Relaxed structures: R-3 MnTiO3(0001) on P-3m1 BaMg2Bi2(0001)

1 cell of MnTiO3(0001) on 1 of BaMg2Bi2(0001), with [2-1-10] along [11-20]; the film is strained by −4.9% and −4.9% in the plane and +2.7% along its normal. The learned potential PET-MAD placed the film on the substrate, for up to three pairs of terminations. DFT then relaxed up to 6 Å on each side of the interface, with the rest of the substrate held and the rest of the film rigid, and the same atoms of each slab alone.

The strained slab of R-3 MnTiO3(0001) alone (8 Mn, 24 O and 8 Ti atoms), relaxed in r2SCAN+rVV10:
40
Lattice="4.8605 0 0 -2.4302 4.2093 0 0 0 30.72" pbc="T T F"
Mn 2.442 1.406 6.247
O -0.629 1.454 6.881
O 1.505 2.931 6.881
O -0.841 4.04 6.881
Ti 0.012 0.002 7.813
Ti 0.012 2.808 8.216
O 0.704 1.351 9.167
O -1.596 2.936 9.166
O 0.927 4.136 9.167
Mn 2.442 1.404 10.217
Mn 0.011 0 10.759
O 1.75 0.086 11.804
O 3.927 1.462 11.804
O 1.648 2.658 11.803
Ti 0.012 2.806 12.662
Ti 2.442 1.402 13.217
O 0.806 1.55 14.076
O -1.474 2.746 14.075
O 0.702 4.12 14.075
Mn 0.011 0 15.076
Mn 0.012 2.805 15.644
O 1.497 0.058 16.645
O 4.078 1.255 16.645
O 1.75 2.892 16.645
Ti 2.442 1.403 17.503
Ti -2.419 4.208 18.058
O 3.236 0.146 18.917
O 0.956 1.343 18.916
O 3.132 2.717 18.917
Mn 0.011 2.806 19.905
Mn 2.441 1.402 20.392
O -0.692 1.465 21.387
O 1.523 2.866 21.386
O -0.798 4.083 21.386
Ti -2.42 4.207 22.286
Ti 0.011 2.803 22.768
O 0.644 1.345 23.659
O -1.569 2.985 23.657
O 0.959 4.081 23.656
Mn 2.442 1.4 24.142
